Relaxed structures: Pnma BeAl2O4(100) on P42/mnm TiO2(101)

1 cell of BeAl2O4(100) on 1 of TiO2(101), with [001] along [010]; the film is strained by +3.9% and +0.0% in the plane and −0.7% along its normal. The learned potential PET-MAD placed the film on the substrate, for up to three pairs of terminations. DFT then relaxed up to 6 Å on each side of the interface, with the rest of the substrate held and the rest of the film rigid, and the same atoms of each slab alone.

The interface (16 Al, 8 Be, 64 O and 16 Ti atoms), relaxed in r2SCAN+rVV10:
104
Lattice="4.5875 0 0 0 5.4581 0 0 0 51.2" pbc="T T F"
O 0.961 1.795 6.848
O 1.33 4.523 6.849
Ti 0.228 0.342 7.653
Ti 2.066 3.07 7.653
O 3.197 1.435 8.293
O 3.683 4.165 8.294
O 0.923 0.213 9.326
O 1.37 2.943 9.326
Ti 2.401 1.361 10.006
Ti 4.48 4.089 10.004
O 3.674 2.569 10.795
O 3.206 5.298 10.795
O 1.404 1.347 11.763
O 0.891 4.076 11.765
Ti 0 2.554 12.532
Ti 2.294 5.283 12.532
O 3.689 0.998 13.288
O 3.192 3.727 13.288
O 0.898 2.507 14.261
O 1.396 5.237 14.261
Ti 0 0.952 15.017
Ti 2.294 3.681 15.017
O 3.192 2.125 15.773
O 3.689 4.854 15.773
O 0.898 0.905 16.747
O 1.396 3.634 16.747
Ti 2.294 2.078 17.503
Ti 0 4.807 17.503
O 3.192 0.522 18.259
O 3.689 3.251 18.259
O 1.396 2.032 19.232
O 0.898 4.761 19.232
Ti 2.294 0.476 19.989
Ti 0 3.205 19.989
O 3.682 1.645 20.74
O 3.163 4.383 20.75
O 1.369 0.444 21.714
O 0.859 3.169 21.722
Ti 0.002 1.575 22.503
Ti 2.252 4.387 22.454
O 3.65 0.043 23.226
O 3.13 2.756 23.163
O 0.86 1.589 24.218
O 1.343 4.297 24.189
Ti 2.313 2.655 24.794
Ti 4.522 5.245 25.02
O 3.269 1.322 25.638
O 3.52 3.92 25.566
O 0.587 0.16 26.917
Al 4.317 1.701 27.015
O 0.846 2.996 27.313
Be 0.029 4.365 27.825
O 3.079 4.39 28.178
O 3.178 1.653 28.336
Al 2.031 3.059 28.806
Al 2.16 0.233 28.986
O 0.867 4.44 29.416
O 1.078 1.657 29.692
Be 4.056 1.695 29.832
O 3.235 2.953 30.444
O 3.256 0.414 30.474
Al 4.336 4.404 30.973
Al 2.044 1.705 31.437
O 0.954 0.243 32.017
O 0.954 3.144 32.018
Be 1.773 4.423 32.672
O 3.389 4.423 32.697
O 3.181 1.694 32.907
Al 4.362 0.329 33.537
Al 4.363 3.058 33.537
O 0.956 4.423 34.167
O 0.749 1.694 34.377
Be 2.364 1.694 34.402
O 3.183 0.415 35.057
O 3.184 2.972 35.057
Al 2.094 4.423 35.648
Al 4.388 1.694 36.083
O 0.89 0.243 36.673
O 0.889 3.144 36.675
Be 0.07 4.423 37.328
O 3.042 4.423 37.354
O 3.25 1.693 37.563
Al 2.068 0.33 38.193
Al 2.068 3.057 38.193
O 0.887 4.423 38.823
O 1.095 1.694 39.033
Be 4.067 1.693 39.059
O 3.248 0.415 39.713
O 3.247 2.972 39.713
Al 4.334 4.421 40.3
Al 2.058 1.692 40.753
O 0.957 0.227 41.293
O 0.956 3.159 41.293
Be 1.782 4.421 41.798
O 3.364 4.422 42.053
O 3.231 1.692 42.203
Al 4.404 0.392 42.883
Al 4.404 2.992 42.883
O 0.856 4.421 43.504
O 0.867 1.692 43.562
Be 2.407 1.694 43.784
Al 2.343 4.423 44.337
O 3.177 0.413 44.364
O 3.176 2.974 44.363

The strained slab of Pnma BeAl2O4(100) alone (16 Al, 8 Be and 32 O atoms), relaxed in r2SCAN+rVV10:
56
Lattice="4.5875 0 0 0 5.4581 0 0 0 30.24" pbc="T T F"
O 0.854 0.256 6.622
Al 0.022 1.701 6.647
O 0.855 3.146 6.622
Be 0.085 4.43 7.195
O 3.132 4.43 7.418
O 3.12 1.701 7.479
Al 2.085 0.272 8.095
Al 2.085 3.131 8.095
O 0.915 4.43 8.781
O 1.044 1.701 8.935
Be 4.052 1.701 9.194
O 3.224 0.439 9.69
O 3.224 2.964 9.69
Al 4.327 4.431 10.228
Al 2.012 1.701 10.684
O 0.926 0.251 11.273
O 0.926 3.152 11.273
Be 1.746 4.431 11.927
O 3.361 4.431 11.952
O 3.154 1.702 12.162
Al 4.334 0.337 12.792
Al 4.335 3.066 12.792
O 0.928 4.431 13.422
O 0.721 1.702 13.632
Be 2.336 1.702 13.657
O 3.155 0.423 14.312
O 3.157 2.98 14.313
Al 2.066 4.43 14.903
Al 4.36 1.701 15.338
O 0.863 0.251 15.928
O 0.862 3.152 15.93
Be 0.042 4.431 16.584
O 3.014 4.431 16.609
O 3.222 1.701 16.819
Al 2.041 0.337 17.448
Al 2.041 3.065 17.448
O 0.86 4.431 18.078
O 1.067 1.702 18.288
Be 4.039 1.701 18.314
O 3.22 0.423 18.968
O 3.22 2.98 18.968
Al 4.306 4.429 19.555
Al 2.03 1.7 20.008
O 0.929 0.234 20.548
O 0.928 3.167 20.548
Be 1.755 4.429 21.054
O 3.336 4.43 21.308
O 3.203 1.7 21.458
Al 4.377 0.4 22.138
Al 4.377 3 22.138
O 0.84 1.7 22.817
O 0.828 4.429 22.759
Be 2.38 1.702 23.039
O 3.149 0.421 23.619
O 3.148 2.982 23.619
Al 2.316 4.431 23.593
